Relaxed structures from a DFT study of the reaction SiH4 → SiH3* + H* (dissociative adsorption) on bare Mo(110)

They can include metastable forms and reference structures, such as a clean host or a free molecule. Learned potentials proposed many of the starting structures, and made any amorphous part.

A slab (H4Mo64Si), relaxed in r2SCAN+rVV10 with the first 32 atoms held:
69
Lattice="10.8912 0 0 -3.6304 10.2683 0 0 0 25" pbc="T T F"
Mo 0.908 1.284 6
Mo 3.63 1.284 6
Mo 6.353 1.284 6
Mo 9.076 1.284 6
Mo 0 3.851 6
Mo 2.723 3.851 6
Mo 5.446 3.851 6
Mo 8.168 3.851 6
Mo -0.908 6.418 6
Mo 1.815 6.418 6
Mo 4.538 6.418 6
Mo 7.261 6.418 6
Mo -1.815 8.985 6
Mo 0.908 8.985 6
Mo 3.63 8.985 6
Mo 6.353 8.985 6
Mo 0 0 8.223
Mo 2.723 0 8.223
Mo 5.446 0 8.223
Mo 8.168 0 8.223
Mo -0.908 2.567 8.223
Mo 1.815 2.567 8.223
Mo 4.538 2.567 8.223
Mo 7.261 2.567 8.223
Mo -1.815 5.134 8.223
Mo 0.908 5.134 8.223
Mo 3.63 5.134 8.223
Mo 6.353 5.134 8.223
Mo -2.723 7.701 8.223
Mo 0 7.701 8.223
Mo 2.723 7.701 8.223
Mo 5.446 7.701 8.223
Mo 3.624 1.258 10.435
Mo -0.003 3.854 10.449
Mo 5.439 3.855 10.429
Mo -0.904 6.415 10.45
Mo 7.283 6.433 10.435
Mo 0.911 8.981 10.45
Mo 3.627 8.986 10.449
Mo 0.901 1.288 10.466
Mo 6.35 1.286 10.461
Mo 9.074 1.285 10.455
Mo 2.724 3.836 10.459
Mo 8.164 3.852 10.461
Mo 1.821 6.414 10.453
Mo 4.552 6.42 10.459
Mo -1.814 8.985 10.466
Mo 6.348 8.989 10.466
Mo 0 -0.001 12.591
Mo 8.164 0.016 12.599
Mo 4.543 2.533 12.636
Mo 1.797 2.572 12.576
Mo 7.284 2.552 12.611
Mo 9.967 2.568 12.598
Mo -1.788 5.123 12.598
Mo 0.88 5.141 12.603
Mo 6.386 5.142 12.633
Mo 3.548 5.192 12.643
Mo -2.717 7.699 12.577
Mo 0.005 7.698 12.586
Mo 2.708 7.726 12.604
Mo 5.435 7.718 12.575
Mo 1.836 10.246 12.596
Mo -0.905 10.262 12.577
H 4.163 2.63 14.406
H 6.189 5.457 14.406
Si 5.048 4.134 14.494
H 3.663 5.115 14.497
H 5.182 4.043 15.966

A slab (H4Mo64Si), relaxed in r2SCAN+rVV10 with the first 32 atoms held:
69
Lattice="10.8912 0 0 -3.6304 10.2683 0 0 0 25" pbc="T T F"
Mo 0.908 1.284 6
Mo 3.63 1.284 6
Mo 6.353 1.284 6
Mo 9.076 1.284 6
Mo 0 3.851 6
Mo 2.723 3.851 6
Mo 5.446 3.851 6
Mo 8.168 3.851 6
Mo -0.908 6.418 6
Mo 1.815 6.418 6
Mo 4.538 6.418 6
Mo 7.261 6.418 6
Mo -1.815 8.985 6
Mo 0.908 8.985 6
Mo 3.63 8.985 6
Mo 6.353 8.985 6
Mo 0 0 8.223
Mo 2.723 0 8.223
Mo 5.446 0 8.223
Mo 8.168 0 8.223
Mo -0.908 2.567 8.223
Mo 1.815 2.567 8.223
Mo 4.538 2.567 8.223
Mo 7.261 2.567 8.223
Mo -1.815 5.134 8.223
Mo 0.908 5.134 8.223
Mo 3.63 5.134 8.223
Mo 6.353 5.134 8.223
Mo -2.723 7.701 8.223
Mo 0 7.701 8.223
Mo 2.723 7.701 8.223
Mo 5.446 7.701 8.223
Mo 3.62 1.25 10.426
Mo -0.006 3.854 10.445
Mo 5.436 3.852 10.437
Mo 7.284 6.434 10.435
Mo 0.913 8.98 10.448
Mo 3.625 8.984 10.448
Mo 0.904 1.287 10.469
Mo 6.354 1.286 10.464
Mo 9.071 1.286 10.454
Mo 2.717 3.833 10.459
Mo 8.162 3.854 10.459
Mo -0.901 6.416 10.45
Mo 1.823 6.409 10.458
Mo 4.551 6.417 10.458
Mo -1.817 8.973 10.458
Mo 6.349 8.99 10.463
Mo -0.001 0.016 12.588
Mo 8.172 0.01 12.602
Mo 4.546 2.531 12.632
Mo 7.272 2.543 12.624
Mo 1.784 2.588 12.595
Mo 9.962 2.57 12.598
Mo -1.779 5.125 12.595
Mo 0.88 5.136 12.604
Mo 6.387 5.134 12.614
Mo -2.71 7.712 12.57
Mo 0.011 7.715 12.587
Mo 2.719 7.71 12.607
Mo 5.439 7.718 12.572
Mo 1.862 10.244 12.596
Mo -0.874 10.264 12.593
Mo 3.561 5.189 12.668
H 3.113 1.658 13.68
Si 5.019 4.126 14.494
H 3.717 5.243 14.507
H 6.278 5.226 14.464
H 5.043 3.947 15.968

A slab (H4Mo64Si), relaxed in r2SCAN+rVV10 with the first 32 atoms held:
69
Lattice="10.8912 0 0 -3.6304 10.2683 0 0 0 25" pbc="T T F"
Mo 0.908 1.284 6
Mo 3.63 1.284 6
Mo 6.353 1.284 6
Mo 9.076 1.284 6
Mo 0 3.851 6
Mo 2.723 3.851 6
Mo 5.446 3.851 6
Mo 8.168 3.851 6
Mo -0.908 6.418 6
Mo 1.815 6.418 6
Mo 4.538 6.418 6
Mo 7.261 6.418 6
Mo -1.815 8.985 6
Mo 0.908 8.985 6
Mo 3.63 8.985 6
Mo 6.353 8.985 6
Mo 0 0 8.223
Mo 2.723 0 8.223
Mo 5.446 0 8.223
Mo 8.168 0 8.223
Mo -0.908 2.567 8.223
Mo 1.815 2.567 8.223
Mo 4.538 2.567 8.223
Mo 7.261 2.567 8.223
Mo -1.815 5.134 8.223
Mo 0.908 5.134 8.223
Mo 3.63 5.134 8.223
Mo 6.353 5.134 8.223
Mo -2.723 7.701 8.223
Mo 0 7.701 8.223
Mo 2.723 7.701 8.223
Mo 5.446 7.701 8.223
Mo 0.902 1.286 10.449
Mo 3.603 1.262 10.426
Mo 0.002 3.845 10.448
Mo 5.45 3.841 10.435
Mo 7.27 6.444 10.434
Mo 3.637 8.979 10.446
Mo 6.339 1.272 10.458
Mo 9.065 1.288 10.458
Mo 2.724 3.852 10.464
Mo 8.164 3.863 10.456
Mo -0.901 6.416 10.463
Mo 1.819 6.414 10.455
Mo 4.544 6.412 10.459
Mo -1.825 8.979 10.457
Mo 0.914 8.983 10.467
Mo 6.35 8.99 10.451
Mo 0.009 0.013 12.587
Mo 2.71 0.026 12.593
Mo -0.896 2.566 12.607
Mo 1.776 2.606 12.596
Mo 4.502 2.561 12.632
Mo -1.798 5.133 12.572
Mo 0.913 5.142 12.602
Mo 3.606 5.135 12.623
Mo 6.343 5.164 12.613
Mo -2.717 7.717 12.569
Mo 0.012 7.707 12.589
Mo 2.733 7.68 12.595
Mo 5.426 7.729 12.597
Mo 1.847 10.246 12.596
Mo 4.549 10.24 12.606
Mo 7.335 2.52 12.668
H 4.156 0.92 13.681
H 7.332 2.68 14.505
Si 5.846 3.541 14.492
H 6.458 5.101 14.46
H 5.678 3.51 15.968

A slab (H4Mo64Si), relaxed in r2SCAN+rVV10 with the first 32 atoms held:
69
Lattice="10.8912 0 0 -3.6304 10.2683 0 0 0 25" pbc="T T F"
Mo 0.908 1.284 6
Mo 3.63 1.284 6
Mo 6.353 1.284 6
Mo 9.076 1.284 6
Mo 0 3.851 6
Mo 2.723 3.851 6
Mo 5.446 3.851 6
Mo 8.168 3.851 6
Mo -0.908 6.418 6
Mo 1.815 6.418 6
Mo 4.538 6.418 6
Mo 7.261 6.418 6
Mo -1.815 8.985 6
Mo 0.908 8.985 6
Mo 3.63 8.985 6
Mo 6.353 8.985 6
Mo 0 0 8.223
Mo 2.723 0 8.223
Mo 5.446 0 8.223
Mo 8.168 0 8.223
Mo -0.908 2.567 8.223
Mo 1.815 2.567 8.223
Mo 4.538 2.567 8.223
Mo 7.261 2.567 8.223
Mo -1.815 5.134 8.223
Mo 0.908 5.134 8.223
Mo 3.63 5.134 8.223
Mo 6.353 5.134 8.223
Mo -2.723 7.701 8.223
Mo 0 7.701 8.223
Mo 2.723 7.701 8.223
Mo 5.446 7.701 8.223
Mo 0.9 1.284 10.443
Mo 6.342 1.291 10.428
Mo 8.184 3.866 10.428
Mo 4.534 6.424 10.443
Mo 0.898 8.964 10.428
Mo 6.353 8.985 10.45
Mo 3.632 1.275 10.458
Mo 9.071 1.284 10.463
Mo 0 3.846 10.46
Mo 2.728 3.846 10.461
Mo 5.453 3.853 10.457
Mo -0.91 6.419 10.46
Mo 1.819 6.419 10.462
Mo 7.257 6.42 10.459
Mo -1.819 8.988 10.459
Mo 3.628 8.989 10.463
Mo 0 0.012 12.586
Mo 2.72 0.009 12.579
Mo -0.889 2.567 12.597
Mo 1.805 2.574 12.615
Mo 7.273 2.57 12.624
Mo 3.62 5.142 12.617
Mo 6.344 5.133 12.579
Mo 9.068 5.142 12.585
Mo 0.873 5.159 12.586
Mo -0.01 7.706 12.584
Mo 2.73 7.683 12.598
Mo 5.434 7.697 12.585
Mo 8.167 7.701 12.589
Mo 4.586 10.234 12.593
Mo 1.816 10.255 12.625
Mo 4.519 2.58 12.689
H 3.222 3.496 13.758
H 7.56 2.164 14.408
H 2.299 10.121 14.408
Si 5.963 1.56 14.526
H 5.984 1.552 16.01
